Relaxed point defects in Cs3P7 (P41)

Each is one defect in a periodic cell, named by the atoms that it adds and removes. Nearby atoms may have rearranged, and its site needn't be the most stable one. Unless it was free, the lattice is the bulk crystal's, which may come from another functional.

One P vacancy (Cs24P55, charge +1), relaxed in r2SCAN:
79
Lattice="9.1731 9.1731 0 -9.1731 9.1731 0 0 0 16.8317" pbc="T T T"
P -3.123 9.165 0.659
P 5.931 9.156 0.731
P -5.02 8.221 0.843
P 4 8.283 0.914
P 0.944 13.948 1.771
P 1.01 4.729 2.026
Cs -5.296 11.491 2.572
P 0.034 15.651 2.647
P -0.085 3.086 2.68
Cs 3.725 11.573 2.701
P 0.121 6.506 2.958
P -1.947 12.798 3.122
P 0.204 12.428 3.156
P -1.964 3.672 3.346
P -1.901 14.861 3.592
P -1.837 5.809 3.822
Cs -5.774 6.869 4.137
Cs 3.587 6.905 4.227
Cs 7.55 9.266 4.181
Cs -1.578 9.409 4.199
P -0.056 15.161 4.892
P -0.105 6.103 5.077
P 0.837 13.241 5.072
P -4.83 10.23 5.997
P 4.434 10.174 6.016
P -6.503 9.278 6.892
P 2.726 9.27 6.9
Cs -2.413 13.012 6.891
Cs -2.537 3.837 7.103
P -3.621 7.324 7.261
P -3.276 9.479 7.343
P 5.568 7.277 7.378
P 5.954 9.426 7.398
P -5.679 7.324 7.779
P 3.5 7.329 7.851
Cs 2.43 3.533 8.44
Cs 2.305 12.666 8.352
Cs -0.151 16.785 8.412
Cs -0.204 7.831 8.499
P -5.974 9.134 9.119
P 3.223 9.182 9.138
P -4.058 10.037 9.293
P 5.15 10.065 9.314
P -0.91 4.452 10.217
P -0.978 13.6 10.204
P -0.031 2.727 11.087
Cs -3.801 6.706 11.052
Cs 5.394 6.782 11.14
P -0.064 11.893 11.073
P 1.923 14.727 11.536
P 1.965 5.554 11.613
P -0.182 5.954 11.621
P -0.224 15.116 11.587
P 1.883 12.661 12.009
P 1.907 3.484 12.06
Cs -7.532 9.013 12.539
Cs -3.448 11.535 12.54
Cs 1.516 9.035 12.646
Cs 5.686 11.536 12.593
P 0.04 3.196 13.329
P 0.038 12.382 13.314
P -0.841 5.122 13.522
P -0.849 14.304 13.506
P -4.304 8.109 14.371
P 4.666 8.185 14.435
P -2.632 9.078 15.248
Cs 2.461 5.297 15.311
P 6.38 9.065 15.308
Cs 2.442 14.487 15.271
P -5.837 8.815 15.745
P -5.535 10.978 15.706
P 3.174 8.938 15.842
P 3.593 11.08 15.811
P -3.468 10.998 16.177
P 5.66 11.014 16.28
Cs 0.206 1.117 16.582
Cs -2.38 14.84 16.748
Cs -2.313 5.65 16.779
Cs 0.135 10.797 16.789

One P vacancy (Cs24P55, charge -1), loosely relaxed in r2SCAN:
79
Lattice="9.1731 9.1731 0 -9.1731 9.1731 0 0 0 16.8317" pbc="T T T"
Cs 0.081 1.673 0.045
Cs -2.199 5.721 0.069
Cs 0.149 10.665 0.06
P -3.219 9.203 0.671
P 5.958 9.201 0.661
P -5.132 8.298 0.849
P 4.039 8.315 0.882
P 0.975 13.888 1.802
P 1.016 4.637 1.976
Cs -5.487 11.528 2.688
Cs 3.894 11.645 2.683
P 0.083 15.615 2.653
P 0.098 6.418 2.842
P -1.877 3.552 3.11
P 0.222 12.394 3.21
P -1.928 12.799 3.167
P 0.243 3.067 3.287
P -1.865 14.872 3.609
P -1.856 5.674 3.667
Cs -5.649 6.798 4.137
Cs -1.681 9.292 4.1
Cs 7.676 9.342 4.146
Cs 3.349 6.839 4.168
P -0.012 15.162 4.902
P -0.201 6.208 5.016
P 0.87 13.239 5.109
P -4.824 10.181 6.027
P 4.441 10.166 6.028
Cs -2.158 3.779 6.698
P -6.514 9.252 6.911
P 2.747 9.253 6.917
Cs -2.4 12.98 6.868
P 5.58 7.253 7.335
P -3.658 7.281 7.354
P -3.292 9.437 7.395
P 5.971 9.405 7.386
P -5.72 7.316 7.843
P 3.521 7.297 7.83
Cs 2.34 3.525 8.311
Cs -0.173 7.681 8.309
Cs 2.431 12.651 8.359
Cs -0.166 16.771 8.399
P 3.247 9.131 9.155
P -6.012 9.153 9.155
P 5.177 10.005 9.323
P -4.094 10.057 9.323
P -0.943 4.424 10.155
P -0.959 13.592 10.216
P -0.05 2.722 11.055
Cs -3.8 6.744 11.083
Cs 5.363 6.718 11.109
P -0.042 11.891 11.091
P 1.937 5.556 11.547
P -0.211 5.946 11.541
P 1.926 14.742 11.563
P -0.226 15.112 11.605
P 1.885 3.494 12.025
P 1.895 12.675 12.031
Cs -7.662 9.032 12.642
Cs 1.528 9.005 12.614
Cs -3.475 11.543 12.58
Cs 5.706 11.534 12.559
P 0.02 3.224 13.296
P 0.054 12.375 13.336
P -0.868 5.148 13.46
P -0.842 14.293 13.525
P -4.429 8.204 14.385
P 4.705 8.156 14.404
P 6.421 9.08 15.249
P -2.724 9.11 15.268
Cs 2.475 14.527 15.344
Cs 2.354 5.34 15.459
P -5.577 11.086 15.736
P 3.575 11.062 15.726
P -5.954 8.938 15.771
P 3.201 8.913 15.797
P 5.647 11.031 16.177
P -3.511 11.052 16.218
Cs -2.374 14.861 16.795

One P vacancy (Cs24P55, charge -3), loosely relaxed in r2SCAN:
79
Lattice="9.1731 9.1731 0 -9.1731 9.1731 0 0 0 16.8317" pbc="T T T"
Cs 0.242 10.754 0.026
Cs -2.397 14.902 0.016
Cs 0.228 1.675 0.116
Cs -1.951 5.676 0.311
P -3.116 9.169 0.584
P 6.009 9.226 0.673
P -5.061 8.331 0.782
P 4.069 8.364 0.846
P 1.224 4.734 1.518
P 1.018 13.906 1.854
Cs -5.444 11.668 2.605
P 0.052 15.604 2.703
Cs 4.037 11.653 2.802
P 0.333 3.492 3.026
P -1.884 3.551 3.103
P 0.286 12.369 3.234
P -1.866 12.715 3.158
P -1.884 14.794 3.616
P -2.353 5.516 3.899
Cs 2.758 6.76 3.994
Cs -5.684 6.785 4.141
Cs -1.715 8.989 4.051
Cs 8.338 9.721 4.567
P -0.059 15.119 4.939
P 0.619 4.153 5.133
P -0.559 5.969 5.184
P 0.869 13.216 5.153
P -4.851 10.143 5.985
P 4.417 10.06 6.056
Cs -2.515 3.748 6.833
Cs -2.491 12.944 6.838
P 2.725 9.136 6.929
P -6.576 9.278 6.869
P -3.76 7.239 7.377
P 5.54 7.181 7.412
P 5.928 9.328 7.443
P -3.349 9.386 7.385
P 3.472 7.195 7.861
P -5.817 7.352 7.853
Cs 2.16 3.54 8.202
Cs -0.219 7.533 8.284
Cs 2.453 12.566 8.341
Cs -0.199 16.746 8.407
P -6.1 9.231 9.12
P 3.187 9.039 9.186
P -4.161 10.09 9.288
P 5.107 9.933 9.378
P -1.041 4.394 10.221
P -0.935 13.587 10.249
Cs -3.82 6.775 11.036
P -0.084 2.717 11.099
Cs 5.314 6.667 11.119
P 0.012 11.896 11.111
P 1.872 5.585 11.477
P -0.285 5.928 11.585
P 1.948 14.765 11.581
P -0.207 15.108 11.645
P 1.872 3.527 11.977
P 1.947 12.696 12.042
Cs -3.431 11.537 12.531
Cs 1.521 8.966 12.615
Cs -7.623 9.075 12.615
Cs 5.749 11.554 12.592
P 0.074 3.227 13.341
P 0.125 12.372 13.362
P -0.836 5.138 13.537
P -0.791 14.279 13.571
P -4.355 8.227 14.308
P 4.783 8.252 14.365
P -2.612 9.061 15.19
P 6.502 9.125 15.264
Cs 2.454 5.395 15.374
Cs 2.601 14.585 15.41
P -5.843 9.016 15.704
P -5.406 11.151 15.676
P 3.693 11.15 15.736
P 3.278 9.007 15.758
P -3.343 11.035 16.14
P 5.76 11.081 16.223

One P vacancy (Cs24P55, charge -2, atomic moments summing to 0.4 μB), loosely relaxed in r2SCAN:
79
Lattice="9.1731 9.1731 0 -9.1731 9.1731 0 0 0 16.8317" pbc="T T T"
Cs 0.227 10.778 0.005
Cs -2.382 14.895 0.003
Cs 0.259 1.625 0.104
Cs -1.962 5.71 0.226
P -3.114 9.175 0.608
P 6.016 9.226 0.68
P -5.059 8.336 0.794
P 4.08 8.354 0.854
P 1.19 4.712 1.546
P 1.032 13.911 1.856
Cs -5.4 11.658 2.581
Cs 3.994 11.617 2.749
P 0.055 15.599 2.708
P 0.319 3.481 3.05
P -1.899 3.585 3.109
P 0.302 12.37 3.232
P -1.851 12.713 3.156
P -1.878 14.789 3.62
P -2.267 5.538 3.919
Cs 2.844 6.78 3.98
Cs -5.703 6.773 4.14
Cs -1.713 9.1 4.087
Cs 8.26 9.656 4.496
P -0.055 15.115 4.946
P 0.633 4.165 5.131
P -0.546 5.968 5.18
P 0.882 13.215 5.152
P -4.859 10.14 5.975
P 4.417 10.062 6.04
Cs -2.48 12.949 6.848
Cs -2.546 3.776 6.892
P 2.715 9.155 6.913
P -6.575 9.258 6.86
P 5.54 7.179 7.394
P -3.763 7.258 7.39
P 5.926 9.326 7.43
P -3.348 9.402 7.373
P 3.473 7.218 7.844
P -5.825 7.335 7.856
Cs 2.206 3.539 8.226
Cs -0.218 7.56 8.328
Cs 2.407 12.568 8.366
Cs -0.202 16.731 8.426
P -6.099 9.216 9.113
P 3.18 9.058 9.168
P -4.166 10.089 9.273
P 5.104 9.944 9.359
P -1.032 4.409 10.225
P -0.946 13.583 10.253
P -0.078 2.724 11.09
Cs 5.322 6.673 11.127
Cs -3.825 6.772 11.055
P 0.004 11.893 11.114
P 1.872 5.584 11.496
P -0.281 5.941 11.591
P 1.936 14.761 11.576
P -0.219 15.107 11.646
P 1.875 3.523 11.983
P 1.943 12.693 12.039
Cs -3.427 11.531 12.531
Cs 1.53 8.977 12.631
Cs -7.633 9.065 12.618
Cs 5.733 11.553 12.587
P 0.066 3.226 13.331
P 0.121 12.368 13.36
P -0.847 5.135 13.53
P -0.799 14.272 13.57
P -4.347 8.21 14.331
P 4.786 8.24 14.38
P -2.61 9.054 15.213
Cs 2.466 5.394 15.35
P 6.503 9.125 15.27
Cs 2.582 14.578 15.391
P -5.85 8.995 15.708
P -5.414 11.13 15.67
P 3.689 11.139 15.748
P 3.279 8.995 15.771
P -3.355 11.028 16.15
P 5.758 11.076 16.222

One interstitial Cs atom (Cs25P56, charge +1), relaxed in r2SCAN:
81
Lattice="9.1731 9.1731 0 -9.1731 9.1731 0 0 0 16.8317" pbc="T T T"
Cs 0.112 10.814 0.007
P 6.026 9.235 0.588
P -3.172 9.358 0.762
P 4.152 8.282 0.895
P -5.062 8.439 1.067
P 0.95 4.808 1.711
P 1.115 13.932 1.849
Cs -5.067 12.113 2.527
Cs 3.838 11.542 2.589
P 0.05 15.613 2.577
P 0.067 6.447 2.723
P 0.224 3.223 3.018
P -1.921 3.588 3.083
P -1.729 12.698 3.156
P 0.426 12.461 3.313
P -1.864 14.78 3.5
P -1.827 5.622 3.674
Cs -7.468 9.342 3.654
Cs 6.991 9.165 4.029
Cs 3.366 6.886 4.169
Cs -1.471 9.302 4.224
Cs -5.349 6.308 4.298
P -0.09 15.286 4.846
P 0.045 5.826 4.942
P 0.934 3.889 4.964
P 0.885 13.43 5.206
P -4.759 10.006 5.984
P 4.298 10.22 6.042
Cs -2.336 3.743 6.936
P 2.633 9.239 6.916
Cs -2.43 12.972 6.908
P -6.412 9.1 6.972
P 5.526 7.297 7.258
P -3.542 7.193 7.431
P -3.196 9.348 7.364
P 5.868 9.45 7.369
P 3.467 7.287 7.782
P -5.595 7.211 7.956
Cs 2.355 3.434 8.332
Cs 2.369 12.638 8.444
Cs -0.195 16.835 8.44
Cs -0.151 7.623 8.474
P 3.172 9.085 9.142
P -5.883 9.111 9.184
P -3.972 10.042 9.275
P 5.082 10.001 9.316
P -0.996 4.437 10.202
P -0.96 13.604 10.208
P -0.069 2.718 11.032
Cs 5.347 6.71 11.085
P -0.059 11.899 11.095
Cs -3.793 6.771 11.226
P 1.902 5.566 11.528
P -0.246 5.936 11.604
P 1.918 14.743 11.587
P -0.231 15.125 11.599
P 1.877 3.492 11.969
P 1.87 12.677 12.059
Cs -3.483 11.521 12.549
Cs 5.668 11.566 12.524
Cs 1.53 9.031 12.639
Cs -7.626 9.023 12.676
P 0.036 3.175 13.27
P 0.009 12.384 13.337
P -0.859 5.086 13.512
P -0.881 14.308 13.506
P 4.688 8.167 14.399
P -4.49 8.177 14.574
Cs 2.434 5.345 15.221
P 6.405 9.137 15.17
P -2.773 9.158 15.344
Cs 2.422 14.503 15.3
P 3.21 8.874 15.849
P 3.527 11.029 15.76
P -5.64 11.091 15.816
P -5.98 8.941 15.98
P 5.611 11.067 16.135
P -3.555 11.127 16.199
Cs 0.043 1.733 16.59
Cs -2.311 14.918 16.692
Cs -2.376 5.781 16.786

One interstitial P atom (Cs24P57, charge +1), loosely relaxed in r2SCAN:
81
Lattice="9.1731 9.1731 0 -9.1731 9.1731 0 0 0 16.8317" pbc="T T T"
P 5.436 10.53 0.031
Cs 0.051 10.675 0.142
Cs -2.389 14.504 0.057
P -3.217 9.19 0.594
P -5.09 8.222 0.82
P 3.2 8.114 0.964
P 3.249 5.94 1.246
P 5.326 8.627 1.206
P 1.086 5.405 1.405
P 0.984 13.912 1.871
P 0.128 6.929 2.616
Cs -5.132 11.627 2.558
P -1.422 3.768 2.738
P 0.088 15.656 2.7
P 0.735 3.646 2.785
Cs 3.721 11.581 2.987
P 0.268 12.451 3.327
P -1.868 12.836 3.333
P -1.627 5.796 3.427
P -1.814 14.921 3.719
Cs -5.672 6.879 4.097
Cs -1.7 9.429 4.192
Cs 7.789 9.454 4.323
Cs 3.857 7.063 4.49
P 1.29 4.35 4.75
P 0.178 6.162 4.749
P 0.051 15.243 4.966
P 0.948 13.328 5.201
P -4.759 10.197 5.97
P 4.633 10.297 6.226
Cs -2.223 3.951 6.614
P -6.434 9.217 6.83
P 2.901 9.362 7.032
Cs -2.383 13.05 7.014
P -3.527 7.312 7.254
P -3.21 9.47 7.337
P 5.759 7.402 7.572
P 6.117 9.558 7.646
P -5.596 7.285 7.733
P 3.675 7.414 7.973
Cs 2.35 3.432 8.193
Cs -0.065 7.717 8.344
Cs 2.455 12.72 8.479
Cs -0.03 16.776 8.549
P -5.924 9.104 9.065
P 3.317 9.233 9.282
P -4.027 10.036 9.265
P 5.218 10.146 9.535
P -1.107 4.277 10.01
P -0.948 13.597 10.287
P -0.181 2.573 10.877
Cs -3.863 6.648 11
P -0.055 11.867 11.127
Cs 5.359 6.722 11.208
P 1.807 5.431 11.283
P -0.345 5.794 11.366
P 1.915 14.689 11.707
P -0.232 15.077 11.724
P 1.774 3.365 11.768
P 1.864 12.609 12.127
Cs -7.502 8.999 12.505
Cs -3.502 11.527 12.485
Cs 1.199 8.858 12.55
Cs 5.569 11.408 12.826
P -0.058 3.068 13.11
P -0.946 4.99 13.302
P -0.003 12.291 13.39
P -0.899 14.208 13.603
P -4.419 8.088 14.338
P 4.68 7.958 14.633
Cs 2.4 5.052 14.83
P -2.749 9.106 15.167
Cs 2.385 14.421 15.388
P -5.958 8.777 15.735
P 2.978 8.79 15.661
P -5.68 10.932 15.67
P 6.21 8.651 15.933
P 3.499 10.866 16.009
P -3.603 11.001 16.094
Cs -2.324 5.795 16.551
Cs 0.061 1.425 16.73

One interstitial P atom (Cs24P57, charge +3), relaxed in r2SCAN:
81
Lattice="9.1731 9.1731 0 -9.1731 9.1731 0 0 0 16.8317" pbc="T T T"
Cs -2.342 5.639 0.09
P -3.102 9.197 0.562
P -5.032 8.321 0.759
P 5.982 9.172 0.781
P 4.042 8.32 0.975
P 0.939 13.951 1.671
P 1.096 4.621 1.965
Cs -5.159 11.661 2.265
P -0.017 15.625 2.566
Cs 3.808 11.556 2.719
P 0.102 2.958 2.88
P 0.29 12.413 3.069
P -1.868 12.712 3.064
P -1.871 3.672 3.412
P 0.586 6.14 3.358
P -1.9 14.783 3.521
Cs -5.769 6.505 3.743
Cs -1.2 9.316 4.03
Cs 7.498 9.238 4.23
P -1.313 5.528 4.334
Cs 3.852 6.962 4.268
P -0.047 15.134 4.81
P 0.707 3.026 5.033
P 0.88 13.226 4.995
P -5.304 9.791 5.334
P 0.637 5.19 5.417
P -6.518 11.596 5.99
P 4.402 10.208 6.051
P -7.082 9.531 6.513
Cs -2.454 13.16 6.782
P -3.963 7.551 6.859
P 2.639 9.367 6.901
P -3.655 9.743 6.94
Cs -2.436 3.675 7.276
P 5.401 7.291 7.508
P 5.857 9.422 7.477
P -5.728 7.231 7.894
P 3.325 7.456 7.915
Cs 2.286 12.705 8.26
Cs -0.333 16.685 8.32
P -6.293 9.245 8.64
Cs -0.306 8.073 8.745
P -4.513 10.4 8.768
Cs 2.283 4.199 8.852
P 3.09 9.323 9.166
P 5.041 10.143 9.361
P -1.054 13.612 10.133
P -0.989 4.691 10.387
P -0.048 11.954 10.995
P -0.087 2.94 11.19
Cs -3.905 6.566 11.243
Cs 5.293 6.863 11.236
P 1.808 14.879 11.415
P -0.354 15.175 11.499
P 1.823 5.792 11.911
P -0.328 6.141 11.881
P 1.89 12.803 11.887
P 1.816 3.691 12.242
Cs -7.649 9.136 12.533
Cs -3.448 11.541 12.456
Cs 1.593 9.207 12.747
Cs 5.688 11.505 12.668
P 0.082 12.467 13.218
P -0.06 3.295 13.445
P -0.865 14.359 13.438
P -0.989 5.189 13.719
P -4.293 8.142 14.297
P 4.693 8.233 14.509
P -2.587 9.063 15.164
Cs 2.483 14.549 15.22
P 6.43 9.093 15.361
Cs 2.402 5.413 15.485
P -5.822 8.889 15.642
P -5.473 11.043 15.557
P 3.21 8.997 15.918
P 3.657 11.134 15.882
P -3.405 11.015 16.038
P 5.728 11.04 16.338
Cs 0.155 10.893 16.637
Cs 0.28 1.151 16.664
Cs -2.429 14.857 16.674

One interstitial P atom (Cs24P57, charge -1), loosely relaxed in r2SCAN:
81
Lattice="9.1731 9.1731 0 -9.1731 9.1731 0 0 0 16.8317" pbc="T T T"
Cs 0.179 10.734 0.035
Cs 0.242 1.35 0.241
P -3.033 9.151 0.54
P 5.937 9.144 0.657
P -4.931 8.246 0.782
P 4.006 8.289 0.879
P 1.006 13.912 1.776
P 1.116 4.557 1.985
P 0.075 6.295 2.552
Cs -5.166 11.658 2.568
P -0.116 15.534 2.55
Cs 3.932 11.727 2.692
P -1.735 12.509 3.121
P 0.429 12.377 3.232
P -1.817 3.446 3.297
P -1.922 5.535 3.501
P -1.98 14.58 3.486
P 1.029 1.205 3.551
P 0.366 3.142 3.568
Cs -6.134 7.386 4.086
Cs -1.708 9.092 4.069
Cs 7.209 9.086 4.083
Cs 3.338 6.799 4.183
P -0.2 15.144 4.805
P -0.155 6.098 4.876
P 0.908 13.363 5.112
P 0.832 4.318 5.378
P 4.272 10.191 6.084
P -4.733 10.279 6.075
Cs -2.457 3.832 6.868
Cs -2.397 12.993 6.862
P 2.616 9.221 6.981
P -6.402 9.406 7.065
P -3.623 7.308 7.214
P -3.161 9.443 7.329
P 5.514 7.307 7.37
P 5.835 9.468 7.435
P 3.454 7.292 7.882
P -5.645 7.393 7.853
Cs -0.142 16.917 8.269
Cs 2.447 3.512 8.447
Cs -0.214 7.543 8.375
Cs 2.378 12.694 8.352
P 3.128 9.109 9.215
P -5.762 9.194 9.244
P -3.785 9.988 9.337
P 5.035 10.04 9.373
P -0.927 4.381 10.227
P -0.923 13.631 10.166
Cs -3.775 6.682 11.015
P -0.014 2.682 11.107
Cs 5.373 6.739 11.113
P -0.042 11.928 11.077
P 1.971 14.746 11.531
P -0.172 15.161 11.527
P 1.93 5.55 11.63
P -0.225 5.899 11.63
P 1.895 12.687 12.029
P 1.903 3.48 12.083
Cs -3.441 11.543 12.506
Cs -7.558 9.017 12.616
Cs 5.711 11.517 12.583
Cs 1.423 9.012 12.656
P 0.031 12.447 13.313
P 0.046 3.148 13.357
P -0.863 5.062 13.534
P -0.826 14.388 13.457
P -4.324 8.135 14.296
P 4.683 8.157 14.396
P -2.598 9.059 15.117
P 6.412 9.046 15.254
Cs 2.467 14.523 15.297
Cs 2.363 5.292 15.429
P -5.81 8.863 15.724
P -5.457 11.015 15.667
P 3.188 8.915 15.793
P 3.601 11.061 15.752
P -3.381 10.991 16.088
P 5.671 10.997 16.206
Cs -2.42 14.791 16.7
Cs -2.31 5.581 16.785

One interstitial P atom (Cs24P57, charge -3), loosely relaxed in r2SCAN:
81
Lattice="9.1731 9.1731 0 -9.1731 9.1731 0 0 0 16.8317" pbc="T T T"
Cs 0.277 10.918 0.176
P -2.742 9.199 0.434
Cs -2.37 14.731 0.363
P 5.852 9.174 0.649
P 3.872 8.407 0.791
P -4.65 8.325 0.866
P 0.984 4.786 1.832
P -7.711 8.199 1.823
P 1.056 13.86 1.974
P 0.131 15.831 2.376
P 0.084 6.504 2.693
Cs 3.735 11.627 2.73
Cs -5.492 11.238 2.751
P -1.942 3.682 3.141
P 0.202 3.275 3.197
P -2.027 12.543 3.286
P 0.15 12.482 3.401
P -1.876 5.747 3.609
Cs 7.734 9.215 3.851
P -2.499 14.569 4.009
Cs -5.821 6.658 4.09
Cs -1.617 9.313 4.145
Cs 3.509 6.831 4.183
P -0.552 15.286 4.71
P -0.04 6.015 4.931
P 0.822 4.083 5.123
P 0.586 13.569 5.292
P 4.384 10.147 6.033
P -4.761 10.045 6.111
Cs -2.462 3.775 6.842
P 2.668 9.298 6.944
Cs -2.512 12.881 6.95
P -6.441 9.11 6.995
P -3.571 7.184 7.449
P 5.461 7.267 7.433
P 5.904 9.401 7.416
P -3.23 9.338 7.491
P -5.634 7.188 7.926
P 3.413 7.371 7.929
Cs -0.164 16.485 8.078
Cs 2.429 3.383 8.327
Cs 2.247 12.689 8.321
Cs -0.153 7.59 8.362
P -5.964 9.023 9.238
P 3.159 9.262 9.194
P 5.103 10.114 9.323
P -4.048 9.932 9.421
P -0.914 4.369 10.185
P -0.987 13.638 10.257
P 0.004 2.68 11.088
Cs 5.395 6.858 11.131
Cs -3.8 6.672 11.17
P -0.062 11.963 11.169
P 1.976 5.544 11.533
P 1.92 14.799 11.539
P -0.177 5.901 11.554
P -0.225 15.197 11.59
P 1.942 3.482 12.022
P 1.878 12.754 12.09
Cs -3.436 11.647 12.57
Cs 5.658 11.577 12.592
Cs -7.501 8.997 12.732
Cs 1.258 9.046 12.711
P 0.097 3.182 13.319
P 0.052 12.521 13.404
P -0.786 5.108 13.486
P -0.849 14.443 13.538
P -4.245 8.307 14.303
P 4.629 8.328 14.332
P -2.421 9.192 14.986
P 6.382 9.088 15.267
Cs 2.556 5.391 15.383
P 3.141 9.129 15.707
P 3.652 11.26 15.721
P -5.623 9.013 15.85
P -5.232 11.162 15.809
Cs 2.229 14.93 15.767
P -3.124 11.078 16.104
P 5.696 11.062 16.231
Cs -2.307 5.689 16.73
Cs 0.24 1.544 16.816

One interstitial P atom (Cs24P57, charge +2, atomic moments summing to 0.5 μB), relaxed in r2SCAN:
81
Lattice="9.1731 9.1731 0 -9.1731 9.1731 0 0 0 16.8317" pbc="T T T"
Cs -2.378 5.593 0.094
P -3.119 9.133 0.53
P -5.038 8.234 0.748
P 5.944 9.191 0.774
P 4.016 8.317 0.989
P 0.951 14.005 1.671
P 1.123 4.533 2.102
Cs -5.123 11.499 2.337
P -0.071 15.64 2.553
Cs 3.787 11.579 2.736
P 0.297 12.434 3.035
P -1.864 12.675 2.989
P 0.103 2.904 3.055
P -1.924 3.591 3.372
P 0.495 6.096 3.391
P -1.956 14.737 3.464
Cs -5.929 6.712 3.902
Cs -1.073 9.297 4.027
P -1.483 5.5 4.233
Cs 7.444 9.19 4.243
Cs 3.784 6.796 4.298
P -0.151 15.117 4.798
P 0.83 13.241 4.981
P 0.656 3.075 5.239
P 0.379 5.233 5.482
P 2.8 2.863 5.606
P -4.309 9.523 5.619
P 4.401 10.151 6.044
P -6.388 9.91 6.129
Cs -2.574 13.101 6.718
P -3.935 7.669 6.849
P 2.667 9.274 6.9
Cs -2.583 3.734 7.249
P 5.487 7.301 7.526
P 5.879 9.44 7.489
P -3.145 9.651 7.539
P -5.759 7.344 7.925
P 3.409 7.379 7.931
Cs -0.198 16.759 8.217
Cs 2.232 12.696 8.27
P -6.269 9.405 8.375
Cs -0.17 7.75 8.569
Cs 2.267 3.989 8.819
P -4.465 10.346 9.051
P 3.102 9.259 9.162
P 5.022 10.144 9.362
P -1.055 13.651 10.1
P -1.03 4.639 10.384
P -0.118 11.971 11.003
Cs -3.9 6.838 11.051
P -0.146 2.907 11.243
Cs 5.32 6.884 11.238
P 1.831 14.849 11.411
P -0.322 15.213 11.447
P -0.34 6.131 11.821
P 1.812 5.765 11.858
P 1.827 12.784 11.909
P 1.77 3.676 12.255
Cs -7.626 9.126 12.485
Cs -3.487 11.597 12.481
Cs 1.522 9.202 12.736
Cs 5.603 11.596 12.674
P -0.013 12.508 13.223
P -0.901 14.431 13.39
P -0.101 3.338 13.486
P -0.999 5.257 13.694
P -4.384 8.112 14.282
P 4.636 8.243 14.509
P -2.662 9.031 15.12
Cs 2.43 14.526 15.188
P 6.371 9.122 15.348
Cs 2.362 5.4 15.508
P -5.523 11.006 15.598
P -5.882 8.851 15.667
P 3.158 8.984 15.935
P 3.576 11.125 15.899
P -3.448 10.973 16.041
P 5.652 11.056 16.332
Cs 0.087 10.934 16.62
Cs 0.209 1.2 16.716
Cs -2.441 14.873 16.653

One interstitial P atom (Cs24P57, charge -2, atomic moments summing to 0.5 μB), loosely relaxed in r2SCAN:
81
Lattice="9.1731 9.1731 0 -9.1731 9.1731 0 0 0 16.8317" pbc="T T T"
Cs 0.265 10.781 0.137
Cs -2.253 14.874 0.198
P -2.879 9.236 0.534
P 5.868 9.198 0.694
P 3.902 8.393 0.815
P -4.781 8.331 0.857
P -7.966 8.069 1.724
P 0.984 4.797 1.831
P 0.972 13.717 1.939
P 0.15 15.634 2.531
P 0.067 6.512 2.68
Cs -5.48 11.346 2.717
Cs 3.777 11.606 2.731
P -1.923 3.678 3.148
P 0.222 3.281 3.203
P -2.043 12.599 3.329
P 0.138 12.34 3.376
P -1.888 5.748 3.601
P -2.26 14.668 3.851
Cs 7.758 9.24 3.969
Cs -5.814 6.743 4.08
Cs 3.514 6.803 4.155
Cs -1.647 9.307 4.175
P -0.283 15.159 4.826
P -0.049 6.029 4.918
P 0.832 4.105 5.125
P 0.69 13.323 5.281
P 4.411 10.13 6.009
P -4.771 10.105 6.077
Cs -2.463 3.799 6.851
P -6.454 9.156 6.945
P 2.703 9.266 6.923
Cs -2.521 12.971 6.926
P -3.59 7.233 7.406
P 5.519 7.255 7.41
P 5.934 9.396 7.389
P -3.243 9.387 7.461
P -5.657 7.225 7.872
P 3.464 7.336 7.896
Cs 2.383 3.416 8.348
Cs -0.158 16.644 8.26
Cs -0.145 7.605 8.366
Cs 2.302 12.673 8.379
P -5.978 9.056 9.19
P 3.198 9.213 9.169
P 5.136 10.077 9.306
P -4.071 9.977 9.388
P -0.936 4.392 10.197
P -0.967 13.641 10.259
P -0.019 2.698 11.091
Cs -3.805 6.694 11.149
Cs 5.381 6.814 11.131
P -0.052 11.957 11.168
P 1.956 5.558 11.537
P -0.196 5.927 11.563
P 1.925 14.804 11.593
P -0.224 15.186 11.621
P 1.922 3.495 12.021
P 1.881 12.749 12.111
Cs -3.438 11.627 12.577
Cs 5.677 11.573 12.594
Cs -7.535 9.029 12.706
Cs 1.365 9.043 12.661
P 0.074 3.218 13.319
P 0.047 12.479 13.41
P -0.81 5.142 13.496
P -0.857 14.399 13.55
P -4.258 8.304 14.34
P 4.691 8.306 14.367
P -2.484 9.208 15.102
P 6.416 9.113 15.311
Cs 2.52 5.399 15.361
P 3.171 9.087 15.719
P 3.63 11.228 15.728
Cs 2.248 14.858 15.684
P -5.698 9.019 15.82
P -5.313 11.165 15.799
P -3.218 11.114 16.164
P 5.676 11.073 16.256
Cs -2.322 5.714 16.739
Cs 0.179 1.653 16.755
